Relaxed structures from a DFT study of TaCl5 adsorbed on bare amorphous InGaZnO4

They can include metastable forms and reference structures, such as a clean host or a free molecule. Learned potentials proposed many of the starting structures, and made any amorphous part.

A slab (Cl5Ga12H6In12O51TaZn12), relaxed in r2SCAN+rVV10 with the first 49 atoms held:
99
Lattice="10.829 0 0 0.3179 10.7511 0 0 0 32" pbc="T T F"
H 6.159 1.301 5.038
H 9.985 6.903 5
O 6.706 1.677 5.732
H 1.831 8.44 5.737
O 10.09 6.826 5.95
H 6.772 5.285 6.134
O 8.868 9.608 6.05
O 2.513 8.651 6.381
H 3.297 10.146 6.561
Zn 3.717 7.121 6.902
Zn 6.086 3.032 7.03
O 6.423 4.947 6.963
O 2.601 5.678 7.016
In 7.698 0.346 7.124
Zn 0.766 6.134 7.088
Ga 9.493 8.29 7.071
O 3.888 10.652 7.162
O 5.386 7.717 7.442
O 4.489 2.702 8.114
O 0.259 7.92 8.051
O 1.716 3.176 8.243
Zn 1.709 9.127 8.236
Ga 4.83 9.322 8.173
O 7.258 2.042 8.269
In 2.622 1.39 8.402
H 9.552 5.044 8.396
O 10.501 5.272 8.447
O 8.415 7.617 8.45
O 6.345 10.305 8.376
In 3.377 4.463 8.578
In 6.727 6.307 8.645
O 9.246 10.389 8.787
O 0.994 0.127 8.881
O 3.435 8.629 9.243
In 5.629 1.426 9.6
O 8.09 4.944 9.619
O 4.987 5.459 9.582
Ga 10.218 0.599 9.681
O 9.913 2.411 9.734
Zn 8.079 2.971 9.749
In 10.23 7.105 9.838
In 7.68 9.351 9.783
In 0.573 3.853 9.89
O 3.678 0.929 10.12
O 2.184 5.177 10.183
Zn 4.381 7.154 10.381
O 6.287 7.765 10.385
O 6.467 2.804 10.964
Zn 2.419 8.977 10.968
O 0.565 8.477 10.927
O 6.573 0.086 10.953
O 10.422 5.544 11.2
Zn 5.719 4.576 11.294
O 1.526 2.475 11.406
Ga 8.698 4.987 11.433
O 8.753 8.319 11.382
O 10.004 0.325 11.522
Ga 2.942 1.269 11.812
O 3.208 7.304 11.905
Ga 10.222 9.316 12.084
In 2.407 5.356 12.224
O 7.179 5.699 12.182
Ga 7.087 7.543 12.165
O 9.02 3.375 12.271
O 2.865 10.257 12.288
In 6.467 1.275 12.58
In 10.703 2.035 12.642
O 4.31 4.59 12.622
O 4.395 1.703 12.874
O 5.723 8.521 13.108
Zn 3.836 8.506 13.329
O 1.277 4.628 13.788
O 10.718 9.573 13.846
O 6.58 2.932 13.93
Ga 4.739 3.289 13.861
O 7.657 10.709 13.927
O 1.463 1.496 13.986
Ga 8.336 3.319 14.033
O 8.025 7.786 13.974
Zn 1.886 10.402 14.022
O 9.481 1.927 14.394
Ga 6.852 9.174 14.399
Zn 9.093 0.103 14.741
O 2.531 8.742 14.703
O 8.983 4.871 14.754
Zn 0.818 8.086 14.858
Ga 10.855 4.981 15.145
Ga 8.665 6.646 15.195
In 2.031 3.02 15.264
O 10.508 6.786 15.445
O 3.975 3.307 15.459
O 6.352 9.23 16.145
O 0.586 3.835 16.38
Cl 9.289 9.735 16.752
Cl 7.543 6.622 17.094
Ta 6.949 9.205 17.873
Cl 6.338 0.626 18.405
Cl 5.088 8.331 18.821
Cl 8.393 8.595 19.59

A slab (Cl5Ga12H6In12O51TaZn12), relaxed in r2SCAN+rVV10 with the first 49 atoms held:
99
Lattice="10.829 0 0 0.3179 10.7511 0 0 0 32" pbc="T T F"
H 6.159 1.301 5.038
H 9.985 6.903 5
O 6.706 1.677 5.732
H 1.831 8.44 5.737
O 10.09 6.826 5.95
H 6.772 5.285 6.134
O 8.868 9.608 6.05
O 2.513 8.651 6.381
H 3.297 10.146 6.561
Zn 3.717 7.121 6.902
Zn 6.086 3.032 7.03
O 6.423 4.947 6.963
O 2.601 5.678 7.016
In 7.698 0.346 7.124
Zn 0.766 6.134 7.088
Ga 9.493 8.29 7.071
O 3.888 10.652 7.162
O 5.386 7.717 7.442
O 4.489 2.702 8.114
O 0.259 7.92 8.051
O 1.716 3.176 8.243
Zn 1.709 9.127 8.236
Ga 4.83 9.322 8.173
O 7.258 2.042 8.269
In 2.622 1.39 8.402
H 9.552 5.044 8.396
O 10.501 5.272 8.447
O 8.415 7.617 8.45
O 6.345 10.305 8.376
In 3.377 4.463 8.578
In 6.727 6.307 8.645
O 9.246 10.389 8.787
O 0.994 0.127 8.881
O 3.435 8.629 9.243
In 5.629 1.426 9.6
O 8.09 4.944 9.619
O 4.987 5.459 9.582
Ga 10.218 0.599 9.681
O 9.913 2.411 9.734
Zn 8.079 2.971 9.749
In 10.23 7.105 9.838
In 7.68 9.351 9.783
In 0.573 3.853 9.89
O 3.678 0.929 10.12
O 2.184 5.177 10.183
Zn 4.381 7.154 10.381
O 6.287 7.765 10.385
O 6.467 2.804 10.964
Zn 2.419 8.977 10.968
O 0.565 8.487 10.911
O 6.586 0.09 10.962
O 10.422 5.548 11.199
Zn 5.718 4.575 11.294
O 1.519 2.469 11.402
Ga 8.696 4.994 11.432
O 8.754 8.319 11.384
O 9.992 0.335 11.521
Ga 2.937 1.27 11.808
O 3.198 7.3 11.904
Ga 10.228 9.322 12.071
In 2.396 5.351 12.225
O 7.176 5.703 12.181
Ga 7.082 7.548 12.162
O 9.028 3.402 12.298
O 2.853 10.261 12.285
In 6.461 1.261 12.599
In 10.696 2.044 12.649
O 4.303 4.59 12.616
O 4.387 1.699 12.877
O 5.705 8.545 13.06
Zn 3.824 8.508 13.326
O 1.249 4.584 13.763
O 10.713 9.58 13.83
O 6.571 2.932 13.921
Ga 4.731 3.29 13.855
O 1.449 1.501 13.995
O 7.968 7.789 13.982
Zn 1.889 10.413 14.026
O 7.595 10.707 14.022
Ga 8.324 3.329 14.051
O 9.45 1.912 14.386
Ga 6.784 9.156 14.415
Zn 9.077 0.083 14.737
O 2.54 8.763 14.713
O 8.939 4.871 14.832
Zn 0.823 8.119 14.87
Ga 10.841 4.961 15.129
Ga 8.691 6.677 15.191
In 2.03 3.018 15.27
O 10.54 6.77 15.369
O 3.97 3.328 15.454
O 0.579 3.833 16.377
Cl 5.783 9.147 16.372
Cl 9.503 9.664 16.734
O 7.952 7.076 16.815
Ta 7.702 8.282 18.162
Cl 7.279 10.41 18.993
Cl 6 7.244 19.229
Cl 9.387 7.693 19.541

A slab (Cl5Ga12H6In12O51TaZn12), relaxed in r2SCAN+rVV10 with the first 49 atoms held:
99
Lattice="10.829 0 0 0.3179 10.7511 0 0 0 32" pbc="T T F"
H 6.159 1.301 5.038
H 9.985 6.903 5
O 6.706 1.677 5.732
H 1.831 8.44 5.737
O 10.09 6.826 5.95
H 6.772 5.285 6.134
O 8.868 9.608 6.05
O 2.513 8.651 6.381
H 3.297 10.146 6.561
Zn 3.717 7.121 6.902
Zn 6.086 3.032 7.03
O 6.423 4.947 6.963
O 2.601 5.678 7.016
In 7.698 0.346 7.124
Zn 0.766 6.134 7.088
Ga 9.493 8.29 7.071
O 3.888 10.652 7.162
O 5.386 7.717 7.442
O 4.489 2.702 8.114
O 0.259 7.92 8.051
O 1.716 3.176 8.243
Zn 1.709 9.127 8.236
Ga 4.83 9.322 8.173
O 7.258 2.042 8.269
In 2.622 1.39 8.402
H 9.552 5.044 8.396
O 10.501 5.272 8.447
O 8.415 7.617 8.45
O 6.345 10.305 8.376
In 3.377 4.463 8.578
In 6.727 6.307 8.645
O 9.246 10.389 8.787
O 0.994 0.127 8.881
O 3.435 8.629 9.243
In 5.629 1.426 9.6
O 8.09 4.944 9.619
O 4.987 5.459 9.582
Ga 10.218 0.599 9.681
O 9.913 2.411 9.734
Zn 8.079 2.971 9.749
In 10.23 7.105 9.838
In 7.68 9.351 9.783
In 0.573 3.853 9.89
O 3.678 0.929 10.12
O 2.184 5.177 10.183
Zn 4.381 7.154 10.381
O 6.287 7.765 10.385
O 6.467 2.804 10.964
Zn 2.419 8.977 10.968
O 6.548 0.06 11.013
O 0.611 8.406 10.992
O 10.446 5.538 11.208
O 8.827 8.289 11.181
Zn 5.72 4.557 11.251
O 1.508 2.46 11.405
Ga 8.697 5.032 11.408
O 9.993 0.261 11.512
Ga 2.926 1.253 11.804
O 3.241 7.307 11.928
Ga 7.122 7.526 12.127
Ga 10.206 9.234 12.099
O 9.016 3.429 12.227
In 2.388 5.384 12.22
O 7.147 5.672 12.155
O 2.888 10.244 12.295
O 4.271 4.571 12.538
In 10.638 2.006 12.572
In 6.394 1.119 12.716
O 4.339 1.681 12.934
O 5.819 8.418 13.261
Zn 3.918 8.473 13.368
O 8.383 7.802 13.555
Ga 4.716 3.328 13.808
O 1.275 4.593 13.833
O 6.524 2.875 13.924
Ga 8.252 3.372 13.942
O 10.685 9.556 13.868
O 1.363 1.452 13.965
Zn 1.848 10.351 13.997
O 9.376 1.962 14.261
O 7.557 10.625 14.25
Ga 7.096 8.887 14.544
O 8.856 4.947 14.717
O 2.528 8.697 14.671
Zn 9.098 0.144 14.768
Ga 10.715 4.992 14.938
Zn 0.815 8.054 14.858
Ga 8.62 6.799 15.101
In 2.057 2.881 15.216
O 3.902 3.546 15.374
O 10.496 6.745 15.469
O 7.458 7.846 16.004
O 0.215 3.58 16.136
Cl 10.18 0.243 16.798
Cl 8.212 2.848 17.27
Cl 1.979 1.946 17.662
Ta 10.444 2.694 17.753
Cl 10.628 4.689 18.845
Cl 10.356 1.59 19.775
